Relaxed crystal structures

Er2Si2O7 (P21/c), relaxed in r2SCAN:
{"group": "P2_1/c", "cell": {"a": 4.698, "b": 10.719, "c": 5.529, "beta": 96.17}, "sites": [["Er", "4e", 0.3896, 0.1509, 0.5931], ["Si", "4e", 0.1399, 0.6127, 0.3545], ["O", "2a", 0, 0, 0], ["O", "4e", 0.1193, 0.2035, 0.2547], ["O", "4e", 0.2952, 0.551, 0.1314], ["O", "4e", 0.3779, 0.6835, 0.5403]]}
